Relaxed structures from a DFT study of the reaction Si-Si + H2O → Si-OH + H-Si of one molecule with one Si-Si bond in hydrogenated amorphous silicon carbide (SiC:H) with 42% H (modelled as Si40C44H60)

They can include metastable forms, forms that only their symmetry keeps from distorting, and reference structures, such as a clean host or a free molecule. Many lattices were held, and may come from another functional. Learned potentials proposed many of the starting structures, and made any amorphous part.

A cell of the film with the gas or its products, at a minimum along the reaction's path (44 C, 62 H, 1 O and 40 Si atoms), relaxed in r2SCAN+rVV10:
147
Lattice="11.3069 0.6532 0.2007 0.643 11.8084 0.0345 0.1989 0.0314 11.1319" pbc="T T T"
Si 8.991 5.266 0.337
C 4.049 2.859 0.392
H 11.176 6.184 0.527
H 3.098 10.398 0.49
C 10.374 12.189 0.54
H 3.652 1.864 0.602
H 1.643 6.12 0.725
Si 9.145 2.155 0.79
C 7.224 2.279 0.764
Si 5.736 5.452 0.929
H 5.459 6.92 0.922
Si 1.502 8.532 0.885
C 10.9 9.287 1.05
Si 6.607 0.588 1.223
C 10.376 6.103 1.272
H 1.594 4.34 1.382
C 7.494 5.134 1.599
H 5.546 10.209 1.668
H 5.257 0.712 1.795
Si 4.009 4.061 1.808
C 8.23 8.258 1.844
Si 10.115 7.836 2.026
Si 10.109 10.951 1.987
H 10.761 5.458 2.068
H 3.066 1.073 2.189
Si 7.558 3.362 2.278
C 2.23 4.469 2.261
C 9.356 2.828 2.518
C 8.266 11.426 2.525
H 10.145 3.576 2.605
C 2.19 8.536 2.615
H 2.096 5.468 2.677
Si 7.614 6.649 2.667
C 5.659 9.974 2.737
H 2.832 7.67 2.82
H 2.796 9.436 2.774
H 5.074 9.064 2.886
H 1.899 3.745 3.014
Si 7.539 9.742 3.003
C 3.495 1.118 3.194
H 9.453 2.105 3.329
H 0.508 6.248 3.259
Si 4.675 2.624 3.445
H 5.418 5.827 3.49
C 6.587 2.505 3.581
H 8.742 6.433 3.623
H 5.43 7.566 3.647
C 6.065 6.688 3.712
C 10.94 10.71 3.736
C 11.049 7.632 3.764
Si 0.745 8.575 3.771
Si 4.895 11.32 3.839
H 2.648 1.32 3.873
H 11.558 11.594 3.979
Si 7.145 0.76 4.051
H 8.152 4.884 4.538
H 3.829 10.638 4.639
H 3.321 5.549 4.677
C 8.092 9.659 4.905
H 0.974 4.21 4.959
C 6.199 11.944 4.987
H 9.344 1.329 5.154
C 4.566 3.208 5.208
Si 6.465 3.362 5.239
H 2.968 8.555 5.181
H 1.277 8.754 5.157
Si 9.695 10.703 5.209
C 8.514 0.639 5.346
O 3.772 8.053 5.386
C 7.556 4.844 5.465
Si 6.673 6.484 5.452
Si 10.461 7.188 5.6
H 1.546 2.74 5.708
Si 3.305 4.471 5.701
C 1.534 3.832 5.827
Si 8.344 8.035 5.83
H 4.361 8.695 5.814
Si 6.79 10.541 6.036
Si 4.939 1.545 6.065
H 9.556 3.337 6.136
H 2.663 0.756 6.298
H 11.553 7.903 6.311
H 5.713 9.545 6.34
H 5.583 6.534 6.452
C 6.597 2.157 6.63
Si 8.883 4.526 6.743
C 3.443 1.003 7.032
H 3.672 5.12 6.982
H 10.985 9.516 7.002
C 10.274 10.344 6.987
H 0.834 11.735 7.003
Si 7.84 0.871 7.099
C 10.237 5.822 7.059
H 11.177 2.523 7.294
Si 0.489 4.18 7.367
H 2.773 7.953 7.514
H 3.044 1.798 7.672
C 8.411 8.154 7.702
C 7.492 11.168 7.683
H 4.231 11.919 7.674
H 5.508 4.29 7.814
Si 11.113 11.67 8.006
Si 6.474 3.189 8.062
H 7.438 7.923 8.148
Si 8.806 9.869 8.123
C 11.166 3.17 8.175
H 11.577 8.422 8.231
H 6.587 6.276 8.319
C 8.121 4.019 8.373
Si 9.719 7.02 8.544
H 3.254 10.596 8.492
C 2.828 7.9 8.612
C 9.069 1.014 8.675
H 0.61 2.087 8.654
H 2.568 4.33 8.697
C 1.59 4.821 8.813
H 3.879 7.667 8.848
H 4.669 2.173 9.033
Si 9.515 2.928 9.049
C 5.733 1.987 9.244
C 11.277 7.9 9.154
Si 6.546 11.936 9.215
Si 7.355 5.485 9.302
Si 2.43 9.637 9.257
H 5.207 11.302 9.329
Si 1.675 6.62 9.361
C 11.935 10.798 9.418
H 1.128 4.341 9.696
H 5.08 4.906 9.868
C 9.193 9.786 9.962
C 8.684 6.545 10.123
Si 10.921 9.379 10.225
H 0.941 0.781 10.292
Si 9.244 11.653 10.303
C 6.038 4.744 10.385
H 3.674 3.285 10.669
H 6.773 8.554 10.675
Si 0.976 11.267 10.66
Si 5.993 2.891 10.82
C 9.861 3.578 10.805
C 7.431 11.58 10.789
H 10.956 3.684 10.882
Si 8.225 8.341 10.953
H 7.242 10.526 10.988
C 2.392 10.069 11.123
C 2.163 6.927 11.166
H 3.268 6.902 11.19

A cell of the film with the gas or its products, at a minimum along the reaction's path (44 C, 62 H, 1 O and 40 Si atoms), relaxed in r2SCAN+rVV10:
147
Lattice="11.3069 0.6532 0.2007 0.643 11.8084 0.0345 0.1989 0.0314 11.1319" pbc="T T T"
Si 8.991 5.287 0.339
C 4.044 2.884 0.392
H 11.176 6.206 0.529
H 3.091 10.429 0.5
C 10.368 12.21 0.543
H 3.644 1.89 0.602
H 1.646 6.144 0.718
Si 9.14 2.176 0.792
C 7.22 2.3 0.767
Si 5.739 5.474 0.929
H 5.46 6.942 0.925
Si 1.497 8.557 0.885
C 10.896 9.309 1.052
Si 6.603 0.608 1.225
C 10.376 6.125 1.274
H 1.597 4.38 1.403
C 7.494 5.154 1.602
H 5.543 10.231 1.669
H 5.253 0.736 1.796
Si 4.013 4.083 1.809
C 8.228 8.278 1.845
Si 10.112 7.858 2.027
Si 10.105 10.973 1.99
H 10.76 5.479 2.07
H 3.065 1.093 2.189
Si 7.555 3.381 2.28
C 2.24 4.507 2.276
C 9.352 2.848 2.52
C 8.262 11.445 2.527
H 10.141 3.596 2.607
C 2.188 8.553 2.615
H 2.113 5.508 2.687
Si 7.615 6.671 2.669
C 5.655 9.994 2.738
H 2.827 7.681 2.803
H 2.802 9.447 2.776
H 5.069 9.085 2.888
H 1.907 3.786 3.032
Si 7.534 9.762 3.008
C 3.493 1.138 3.194
H 9.45 2.124 3.331
H 0.505 6.268 3.259
Si 4.675 2.64 3.443
H 5.411 5.863 3.474
C 6.584 2.523 3.583
H 8.742 6.455 3.626
C 6.066 6.712 3.715
H 5.455 7.609 3.658
C 10.939 10.732 3.738
C 11.047 7.653 3.766
Si 0.744 8.598 3.774
Si 4.886 11.334 3.846
H 2.645 1.341 3.872
H 11.556 11.617 3.982
Si 7.139 0.774 4.054
H 8.158 4.897 4.535
H 3.811 10.659 4.635
H 3.309 5.574 4.729
C 8.091 9.679 4.905
H 0.981 4.249 4.965
C 6.195 11.961 4.987
H 9.339 1.349 5.155
C 4.567 3.228 5.208
Si 6.469 3.379 5.24
H 3.037 8.626 5.184
H 1.283 8.769 5.158
Si 9.689 10.722 5.21
C 8.51 0.658 5.347
H 3.61 7.207 5.342
O 3.848 8.146 5.411
C 7.561 4.86 5.462
Si 6.677 6.501 5.453
Si 10.456 7.209 5.602
H 1.523 2.76 5.701
Si 3.303 4.455 5.733
C 1.527 3.851 5.832
Si 8.339 8.06 5.833
Si 6.763 10.54 6.042
Si 4.941 1.556 6.065
H 9.561 3.356 6.141
H 2.659 0.789 6.29
H 11.553 7.919 6.313
H 5.689 9.548 6.316
H 5.582 6.521 6.451
C 6.594 2.176 6.631
Si 8.883 4.544 6.744
C 3.441 1.017 7.027
H 3.665 5.125 7.006
H 10.981 9.536 7.004
C 10.27 10.365 6.989
H 0.83 11.757 7.005
Si 7.834 0.886 7.099
C 10.234 5.843 7.061
H 11.181 2.542 7.303
Si 0.481 4.202 7.375
H 2.785 8.025 7.518
H 4.227 11.916 7.645
H 3.048 1.797 7.688
C 8.409 8.175 7.704
C 7.487 11.188 7.684
H 5.508 4.31 7.816
Si 11.11 11.69 8.008
Si 6.473 3.207 8.064
H 7.434 7.946 8.149
Si 8.799 9.892 8.124
C 11.165 3.191 8.181
H 11.571 8.451 8.231
H 6.588 6.296 8.318
C 8.12 4.039 8.374
Si 9.716 7.044 8.546
H 3.251 10.634 8.507
C 2.83 7.935 8.613
C 9.065 1.035 8.676
H 0.608 2.112 8.664
H 2.556 4.343 8.716
C 1.584 4.848 8.816
H 3.882 7.707 8.845
H 4.667 2.194 9.035
Si 9.511 2.947 9.051
C 5.731 2.007 9.246
C 11.275 7.925 9.153
Si 6.542 11.954 9.215
Si 7.356 5.506 9.302
Si 2.429 9.669 9.264
H 5.2 11.326 9.331
Si 1.676 6.652 9.356
C 11.933 10.822 9.422
H 1.109 4.384 9.701
H 5.08 4.929 9.87
C 9.19 9.806 9.963
C 8.683 6.565 10.124
Si 10.918 9.402 10.226
H 0.934 0.806 10.296
Si 9.239 11.674 10.304
C 6.038 4.766 10.386
H 3.671 3.313 10.67
H 6.771 8.573 10.676
Si 0.969 11.292 10.664
Si 5.99 2.911 10.822
C 9.857 3.598 10.807
C 7.426 11.601 10.79
H 10.953 3.702 10.884
Si 8.223 8.362 10.955
H 7.238 10.546 10.991
C 2.386 10.098 11.131
H 3.269 6.934 11.186
C 2.164 6.955 11.162

A cell of the film with the gas or its products, at a minimum along the reaction's path (44 C, 62 H, 1 O and 40 Si atoms), relaxed in r2SCAN+rVV10:
147
Lattice="11.3069 0.6532 0.2007 0.643 11.8084 0.0345 0.1989 0.0314 11.1319" pbc="T T T"
C 4.029 2.887 0.417
Si 8.936 5.335 0.368
H 3.103 10.44 0.449
H 11.136 6.206 0.51
C 10.365 12.256 0.544
H 3.632 1.891 0.62
H 1.632 6.153 0.665
Si 9.115 2.221 0.813
C 7.199 2.341 0.781
H 5.374 6.957 0.928
Si 1.507 8.571 0.863
Si 5.678 5.495 0.97
C 10.914 9.343 1.043
Si 6.6 0.648 1.235
H 1.579 4.285 1.225
C 10.354 6.152 1.277
H 5.644 10.384 1.599
C 7.427 5.215 1.661
H 5.258 0.769 1.817
Si 3.949 4.075 1.844
C 8.273 8.318 1.837
Si 10.14 7.895 2.022
Si 10.123 11.019 1.993
H 3.038 0.988 2.145
H 10.747 5.504 2.066
C 2.13 4.441 2.156
Si 7.507 3.419 2.308
C 9.309 2.892 2.545
H 1.93 5.437 2.543
C 8.282 11.493 2.525
H 10.088 3.649 2.643
C 2.208 8.561 2.59
H 5.127 9.102 2.646
C 5.7 10.029 2.638
Si 7.631 6.751 2.709
H 2.86 9.429 2.739
H 2.803 7.661 2.799
H 1.756 3.716 2.889
Si 7.572 9.8 2.973
C 3.444 1.056 3.158
H 0.568 6.331 3.225
H 5.188 6.981 3.179
H 9.413 2.166 3.352
Si 4.591 2.58 3.442
C 6.515 2.533 3.582
H 8.751 6.458 3.648
C 6.122 7.118 3.736
C 10.967 10.785 3.742
H 2.583 1.247 3.822
C 11.095 7.691 3.752
Si 0.79 8.648 3.784
Si 4.894 11.281 3.81
H 6.128 8.163 4.049
H 11.586 11.673 3.973
Si 7.118 0.8 4.054
H 7.862 5.039 4.567
H 2.875 5.346 4.559
H 3.876 10.52 4.6
C 8.127 9.732 4.887
H 0.796 3.783 4.958
C 6.188 11.942 4.956
H 4.76 5.471 5.115
H 9.287 1.446 5.187
C 4.431 3.11 5.213
Si 6.332 3.341 5.249
H 1.356 8.802 5.154
Si 9.708 10.8 5.205
Si 5.984 6.228 5.341
C 8.486 0.718 5.36
H 7.716 7.11 5.412
C 7.298 4.912 5.507
Si 3.098 4.334 5.628
Si 10.61 7.235 5.608
Si 8.573 8.208 5.847
C 1.388 3.608 5.868
H 1.454 2.518 5.975
Si 6.765 10.547 6.024
Si 4.868 1.481 6.062
H 9.375 3.465 6.051
H 0.515 7.101 6.097
H 2.628 0.622 6.288
H 5.679 9.568 6.259
C 6.501 2.161 6.647
O 5.549 7.226 6.58
Si 8.722 4.632 6.718
H 3.429 5.11 6.857
C 3.428 0.808 7.017
C 10.157 5.871 7.033
H 4.747 6.937 7.036
H 10.985 9.595 7.003
C 10.251 10.406 6.993
H 0.786 11.817 7.02
Si 7.78 0.909 7.11
H 10.969 2.585 7.289
Si 0.37 4.173 7.354
H 2.705 8.055 7.462
H 4.285 11.657 7.52
C 8.4 8.21 7.688
C 7.453 11.199 7.686
H 3.027 1.485 7.779
H 5.386 4.318 7.807
H 7.383 7.941 7.99
Si 11.07 11.741 8.019
Si 6.375 3.228 8.058
Si 8.772 9.923 8.143
C 11.013 3.204 8.188
H 11.515 8.482 8.215
C 8.016 4.081 8.366
H 6.512 6.357 8.387
Si 9.67 7.067 8.542
H 3.221 10.637 8.483
H 0.47 2.076 8.621
C 2.78 7.95 8.557
C 9.002 1.062 8.694
H 2.473 4.332 8.661
C 1.508 4.851 8.767
H 3.834 7.741 8.8
H 4.607 2.191 9.083
Si 9.394 2.987 9.071
C 11.233 7.952 9.139
Si 2.391 9.689 9.24
Si 6.513 11.974 9.229
C 5.681 2.027 9.265
Si 7.29 5.545 9.333
Si 1.629 6.657 9.311
C 11.903 10.858 9.418
H 5.178 11.336 9.362
H 1.041 4.4 9.664
H 5.033 4.942 9.909
C 9.172 9.839 9.976
C 8.643 6.596 10.135
Si 10.9 9.432 10.226
H 0.939 0.831 10.283
Si 9.217 11.706 10.316
C 5.992 4.786 10.427
H 3.651 3.319 10.7
H 6.758 8.614 10.726
Si 0.964 11.323 10.658
Si 5.963 2.932 10.84
C 9.781 3.649 10.82
H 10.877 3.776 10.843
C 7.408 11.634 10.804
Si 8.214 8.394 10.968
H 7.225 10.58 11.013
H 3.254 6.934 11.123
C 2.149 6.968 11.112
C 2.383 10.113 11.104

A cell of the film after the reaction (44 C, 62 H, 1 O and 40 Si atoms), relaxed in r2SCAN+rVV10:
147
Lattice="11.3069 0.6532 0.2007 0.643 11.8084 0.0345 0.1989 0.0314 11.1319" pbc="T T T"
C 4.028 2.884 0.414
Si 8.937 5.332 0.367
H 3.103 10.436 0.446
H 11.138 6.203 0.513
C 10.365 12.253 0.543
H 3.632 1.888 0.62
H 1.632 6.15 0.666
Si 9.116 2.218 0.812
C 7.199 2.339 0.779
H 5.377 6.956 0.924
Si 1.506 8.569 0.861
Si 5.679 5.493 0.966
C 10.912 9.34 1.042
Si 6.6 0.646 1.235
H 1.575 4.284 1.232
C 10.353 6.15 1.278
H 5.642 10.38 1.601
C 7.429 5.212 1.657
H 5.258 0.769 1.817
Si 3.949 4.074 1.84
C 8.27 8.315 1.839
Si 10.138 7.893 2.022
Si 10.122 11.016 1.992
H 3.036 0.993 2.147
H 10.744 5.503 2.069
C 2.131 4.439 2.16
Si 7.509 3.418 2.306
C 9.311 2.89 2.543
H 1.932 5.435 2.55
C 8.28 11.491 2.526
H 10.091 3.646 2.64
C 2.207 8.561 2.588
C 5.697 10.028 2.641
Si 7.628 6.745 2.708
H 5.122 9.101 2.651
H 2.856 9.432 2.737
H 2.805 7.664 2.798
H 1.76 3.714 2.894
Si 7.57 9.799 2.975
C 3.445 1.059 3.158
H 0.567 6.331 3.222
H 5.181 6.926 3.181
H 9.414 2.165 3.351
Si 4.593 2.584 3.44
C 6.518 2.535 3.582
H 8.751 6.453 3.644
C 6.114 7.096 3.732
C 10.965 10.782 3.742
H 2.585 1.251 3.825
C 11.094 7.689 3.751
Si 0.789 8.647 3.783
Si 4.893 11.284 3.811
H 6.092 8.146 4.027
H 11.583 11.671 3.973
Si 7.118 0.801 4.053
H 7.868 5.046 4.572
H 2.883 5.358 4.569
H 3.874 10.525 4.601
H 0.794 3.801 4.95
C 8.123 9.732 4.888
C 6.187 11.946 4.955
H 9.288 1.444 5.187
C 4.434 3.119 5.209
Si 6.335 3.346 5.248
H 4.753 5.502 5.198
H 1.356 8.799 5.152
Si 9.706 10.798 5.204
C 8.486 0.717 5.359
Si 5.998 6.239 5.36
H 7.73 7.107 5.399
C 7.302 4.914 5.511
Si 3.098 4.338 5.633
Si 10.612 7.233 5.607
Si 8.575 8.208 5.847
C 1.384 3.612 5.859
H 1.445 2.521 5.953
Si 6.762 10.551 6.024
Si 4.868 1.488 6.06
H 9.378 3.463 6.052
H 0.527 7.087 6.091
H 2.633 0.613 6.291
H 5.667 9.583 6.258
C 6.502 2.163 6.645
O 5.603 7.267 6.591
Si 8.725 4.63 6.721
H 3.419 5.099 6.872
C 3.425 0.831 7.02
C 10.157 5.869 7.034
H 4.762 7.043 7.011
H 10.985 9.593 7.003
C 10.25 10.404 6.992
H 0.786 11.813 7.018
Si 7.78 0.909 7.109
H 10.972 2.58 7.287
Si 0.37 4.17 7.351
H 2.701 8.047 7.461
H 4.282 11.7 7.561
C 8.4 8.207 7.687
C 7.452 11.198 7.686
H 3.013 1.534 7.752
H 5.388 4.318 7.809
H 7.385 7.937 7.989
Si 11.069 11.738 8.018
Si 6.376 3.227 8.059
Si 8.771 9.92 8.142
C 11.016 3.2 8.185
H 11.514 8.479 8.214
C 8.019 4.078 8.367
H 6.513 6.352 8.387
Si 9.67 7.065 8.542
H 3.222 10.629 8.475
H 0.473 2.074 8.62
C 2.779 7.944 8.555
C 9.003 1.06 8.693
H 2.466 4.323 8.671
C 1.504 4.846 8.769
H 3.833 7.732 8.799
H 4.608 2.188 9.08
Si 9.397 2.984 9.07
C 11.233 7.95 9.139
Si 2.391 9.684 9.236
Si 6.514 11.971 9.229
C 5.681 2.025 9.263
Si 7.291 5.542 9.332
Si 1.627 6.652 9.311
C 11.903 10.854 9.416
H 5.18 11.33 9.364
H 1.028 4.4 9.663
H 5.033 4.939 9.907
C 9.171 9.836 9.975
C 8.643 6.594 10.135
Si 10.9 9.429 10.225
H 0.939 0.827 10.28
Si 9.217 11.704 10.315
C 5.993 4.782 10.425
H 3.65 3.314 10.696
H 6.757 8.612 10.724
Si 0.964 11.32 10.656
Si 5.963 2.929 10.839
C 9.784 3.646 10.819
H 10.88 3.772 10.844
C 7.409 11.632 10.804
Si 8.213 8.391 10.968
H 7.225 10.578 11.013
H 3.253 6.931 11.122
C 2.148 6.965 11.112
C 2.384 10.11 11.101

A cell of the film after the reaction (44 C, 62 H, 1 O and 40 Si atoms), relaxed in r2SCAN+rVV10:
147
Lattice="10.943 0.0954 0.0464 0.0958 11.2304 -0.11 0.0471 -0.1086 11.5707" pbc="T T T"
H 4.643 2.095 0.03
H 0.676 7.386 -0.016
Si 9.523 3.042 0.105
Si 8.291 5.652 0.129
H 7.12 7.785 0.142
H 2.992 1.063 0.166
C 7.779 3.875 0.151
H 7.802 10.905 0.202
H 5.533 11.037 0.244
C 6.798 6.749 0.272
Si 3.93 4.34 0.394
H 10.077 9.825 0.615
C 10.898 10.542 0.616
Si 1.571 9.537 0.71
Si 2.999 6.881 0.829
C 1.324 7.694 0.81
H 2.669 3.846 1.025
H 10.524 5.877 1.121
C 4.432 8.051 1.17
C 9.514 5.817 1.541
H 10.783 11.219 1.473
H 5.929 1.179 1.641
C 6.872 1.736 1.556
C 5.231 4.778 1.722
H 0.827 7.397 1.734
Si 6.806 3.647 1.752
Si 5.739 6.702 1.764
H 0.23 2.692 1.872
C 10.076 2.849 1.886
H 2.905 5.946 1.987
H 9.333 6.771 2.031
H 2.919 11.171 1.96
C 2.507 10.18 2.192
H 7.481 1.341 2.385
H 9.684 1.968 2.407
H 4.718 4.488 2.646
H 10.021 8.499 2.636
Si 3.829 8.966 2.663
Si 9.486 4.41 2.773
H 7.601 7.617 3.006
H 1.831 10.322 3.044
C 7.711 4.17 3.348
H 4.613 1.05 3.409
C 6.665 7.169 3.385
H 3.105 7.851 3.375
C 10.309 8.225 3.655
H 0.447 8.314 3.701
H 9.285 0.213 3.784
H 10.158 7.156 3.81
H 10.421 4.682 3.904
C 4.959 9.631 3.943
H 7.723 3.283 4.008
H 4.603 5.574 4.026
H 11.046 10.987 3.971
H 2.164 1.402 4.12
H 5.28 2.736 4.313
H 7.487 0.397 4.417
Si 6.989 5.618 4.372
C 10.055 11.046 4.44
Si 5.064 0.174 4.516
Si 6.187 8.481 4.703
C 5.172 5.351 4.937
Si 9.552 9.324 4.935
H 2.627 3.671 5.082
C 6.747 0.59 5.199
H 9.233 5.734 5.211
H 6.814 1.651 5.444
H 2.919 6.662 5.412
H 2.466 8.973 5.351
H 9.817 2.307 5.525
Si 4.944 3.599 5.465
C 7.751 9.117 5.508
Si 3.867 9.462 5.503
Si 2.482 1.38 5.578
C 8.291 5.915 5.748
H 0.973 5.76 5.833
C 3.803 0.101 5.925
C 3.107 3.163 5.95
Si 10.111 0.938 6.032
H 0.25 4.181 6.119
Si 4.221 6.466 6.115
H 1.274 10.834 6.081
C 5.03 8.135 6.281
C 1.004 0.658 6.491
Si 7.394 10.73 6.529
C 0.794 5.002 6.603
Si 8.436 7.689 6.588
H 0.139 8.086 6.598
C 10.121 8.705 6.604
C 6.234 3.624 6.827
Si 7.924 4.504 7.036
H 6.464 2.617 7.184
H 9.928 2.945 7.282
Si 2.391 4.321 7.32
C 8.906 0.325 7.423
H 0.138 5.428 7.37
H 5.281 1.592 7.512
Si 4.49 0.369 7.6
C 3.801 5.541 7.689
C 9.113 3.251 7.941
C 5.987 10.381 7.853
H 1.389 7.112 7.971
Si 5.806 8.471 8.006
H 2.808 9.446 8.046
Si 9.94 10.053 7.984
Si 5.101 4.271 8.196
Si 1.34 0.656 8.326
C 7.534 7.663 8.255
H 9.63 3.881 8.666
H 0.491 1.772 8.786
Si 7.713 5.851 8.829
C 3.187 0.861 8.93
Si 8.632 1.638 8.864
C 1.701 7.32 8.999
H 10.089 7.849 9.04
C 0.5 10.437 8.987
C 2.112 3.687 9.077
Si 3.41 6.569 9.225
Si 1.861 9.164 9.197
H 1.18 3.166 9.27
Si 8.823 8.606 9.255
Si 3.691 2.7 9.351
C 6.225 4.906 9.515
C 4.871 7.758 9.515
Si 6.441 11.046 9.504
H 2.08 4.591 9.695
H 0.972 6.842 9.658
H 7.719 10.3 9.711
C 6.964 1.562 9.798
H 9.791 4.948 9.878
H 9.755 6.65 10.047
C 9.114 5.778 10.059
Si 6.465 3.287 10.452
Si 5.54 6.28 10.536
Si 3.404 0.04 10.634
C 9.451 1.381 10.631
Si 10.898 0.235 10.763
C 2.702 9.604 10.773
C 5.239 10.581 10.834
H 1.147 1.021 10.918
O 8.76 8.63 10.914
C 4.693 2.874 10.963
C 3.74 5.793 10.96
Si 4.451 8.87 11.006
H 10.605 3.837 11.119
H 8.33 9.421 11.285
Si 7.779 1.005 11.48

A cell of the film with the gas or its products, at a minimum along the reaction's path (44 C, 62 H, 1 O and 40 Si atoms), relaxed in r2SCAN+rVV10:
147
Lattice="10.943 0.0954 0.0464 0.0958 11.2304 -0.11 0.0471 -0.1086 11.5707" pbc="T T T"
O 1.64 2.916 -0.008
Si 9.6 3.111 0.044
H 1.493 3.871 0.029
C 7.891 3.967 0.046
Si 8.424 5.755 0.008
H 0.808 7.298 0.005
H 7.214 7.915 0.022
H 7.921 10.892 0.101
H 3.123 1.031 0.191
C 6.929 6.864 0.172
H 5.633 10.998 0.219
Si 4.119 4.381 0.412
H 10.078 9.56 0.419
C 10.841 10.335 0.541
Si 1.611 9.493 0.679
Si 3.133 6.89 0.84
C 1.442 7.648 0.824
H 10.64 5.937 1.029
C 4.541 8.093 1.136
H 3.028 3.948 1.305
C 9.627 5.913 1.443
H 10.596 10.923 1.436
H 6.002 1.335 1.535
C 6.989 1.819 1.505
Si 6.973 3.741 1.684
C 5.45 4.888 1.661
Si 5.903 6.798 1.699
H 0.279 2.705 1.834
C 10.139 2.949 1.834
H 0.954 7.368 1.759
H 9.477 6.884 1.914
H 2.886 11.199 1.915
H 3.091 5.989 2.022
C 2.526 10.189 2.149
H 9.671 2.095 2.34
H 7.518 1.388 2.369
H 4.937 4.605 2.587
Si 3.912 9.026 2.611
Si 9.604 4.528 2.705
H 10.184 8.559 2.701
H 7.737 7.709 3.002
H 1.864 10.288 3.019
C 7.846 4.27 3.298
C 6.787 7.259 3.342
H 3.222 7.903 3.346
H 4.674 1.15 3.404
C 10.426 8.24 3.719
H 9.406 0.21 3.829
H 10.561 4.828 3.81
H 10.224 7.174 3.829
H 0.567 8.281 3.804
C 5.032 9.722 3.888
H 7.891 3.378 3.95
H 4.7 5.637 3.963
H 0.227 10.914 3.991
H 2.154 1.4 4.125
H 5.445 2.821 4.24
Si 7.089 5.697 4.328
H 7.562 0.443 4.395
Si 5.133 0.257 4.495
C 10.175 11.062 4.497
Si 6.262 8.562 4.652
H 2.756 3.697 4.939
C 5.27 5.42 4.876
Si 9.65 9.343 4.99
C 6.826 0.651 5.179
H 9.314 5.833 5.22
H 2.985 6.678 5.341
H 2.513 9.063 5.265
H 6.913 1.712 5.421
Si 5.06 3.662 5.391
Si 3.919 9.537 5.435
C 7.824 9.173 5.491
Si 2.545 1.433 5.565
H 9.829 2.334 5.614
H 1.03 5.81 5.699
C 8.355 5.983 5.736
C 3.218 3.219 5.831
C 3.87 0.163 5.908
H 0.363 4.208 5.988
Si 4.292 6.52 6.044
Si 10.184 0.966 6.084
H 1.35 10.923 6.14
C 5.057 8.202 6.195
C 1.079 0.75 6.547
C 0.889 5.044 6.468
Si 7.451 10.776 6.505
Si 8.46 7.748 6.605
H 0.151 8.036 6.688
C 10.15 8.682 6.684
C 6.317 3.68 6.783
Si 7.988 4.575 7.03
H 6.543 2.67 7.134
Si 2.503 4.388 7.172
H 0.226 5.443 7.244
C 8.986 0.31 7.446
H 5.34 1.652 7.518
H 10.067 3.13 7.455
Si 4.556 0.423 7.597
C 3.887 5.599 7.625
C 6.017 10.418 7.808
Si 5.778 8.516 7.927
C 9.143 3.314 8.017
H 1.409 7.087 7.974
H 2.851 9.432 8.019
Si 5.18 4.321 8.15
Si 9.963 9.996 8.061
C 7.506 7.785 8.232
Si 1.41 0.657 8.375
Si 7.767 5.987 8.783
C 3.254 0.886 8.942
Si 8.714 1.633 8.862
C 2.181 3.727 8.89
H 9.494 3.928 8.854
H 0.58 1.732 8.964
H 1.234 3.201 8.963
C 1.728 7.307 8.998
C 0.549 10.403 8.983
Si 3.456 6.574 9.202
Si 1.925 9.152 9.184
Si 3.752 2.754 9.31
Si 8.236 9.174 9.39
H 2.064 4.625 9.509
C 6.319 4.943 9.472
C 4.89 7.781 9.466
Si 6.592 10.919 9.498
H 10.064 5.396 9.681
H 0.997 6.849 9.669
C 7.07 1.5 9.792
C 9.243 6.067 9.939
H 9.645 7.084 9.94
Si 6.558 3.291 10.394
Si 5.62 6.319 10.481
Si 3.496 0.037 10.634
C 9.577 1.409 10.629
H 8.69 8.672 10.707
Si 10.927 0.139 10.774
H 1.212 2.518 10.772
C 2.763 9.6 10.757
C 5.322 10.56 10.807
C 4.778 2.911 10.921
C 3.825 5.804 10.946
H 1.259 0.728 11.03
H 10.548 3.985 10.969
Si 4.513 8.878 10.977
Si 7.892 1.004 11.461
H 4.755 2 11.526
